Relaxed surfaces of ZrNb (P4/nmm)

Miller indices refer to the conventional cell with roughly a = 3.4 Å, c = 7.2 Å. A slab's termination, or an adsorbate's site, needn't be the most stable one. Unless it was free, the lattice is the bulk crystal's, which may come from another functional.

A (001) slab with O added as an adsorbate (Nb16OZr16), relaxed in RPBE with the first 16 atoms held:
33
Lattice="6.7992 0 0 0 6.7992 0 0 0 27.4406" pbc="T T F"
Zr 2.55 2.55 6.37
Zr 5.949 2.55 6.37
Zr 2.55 5.949 6.37
Zr 5.949 5.949 6.37
Nb 0.85 0.85 8.044
Nb 4.249 0.85 8.044
Nb 0.85 4.249 8.044
Nb 4.249 4.249 8.044
Nb 2.55 2.55 9.565
Nb 5.949 2.55 9.565
Nb 2.55 5.949 9.565
Nb 5.949 5.949 9.565
Zr 0.85 0.85 11.408
Zr 4.249 0.85 11.408
Zr 0.85 4.249 11.408
Zr 4.249 4.249 11.408
Zr 2.55 2.55 13.539
Zr 5.949 2.55 13.534
Zr 2.55 5.949 13.534
Zr 5.949 5.949 13.515
Nb 0.868 0.868 15.371
Nb 4.232 0.868 15.371
Nb 0.868 4.232 15.371
Nb 4.232 4.232 15.371
Nb 5.949 5.949 16.743
Nb 2.55 2.55 16.933
Nb 5.949 2.55 16.921
Nb 2.55 5.949 16.921
Zr 0.792 0.792 18.613
Zr 4.308 0.792 18.613
Zr 0.792 4.308 18.613
Zr 4.308 4.308 18.613
O 5.949 5.949 19.062
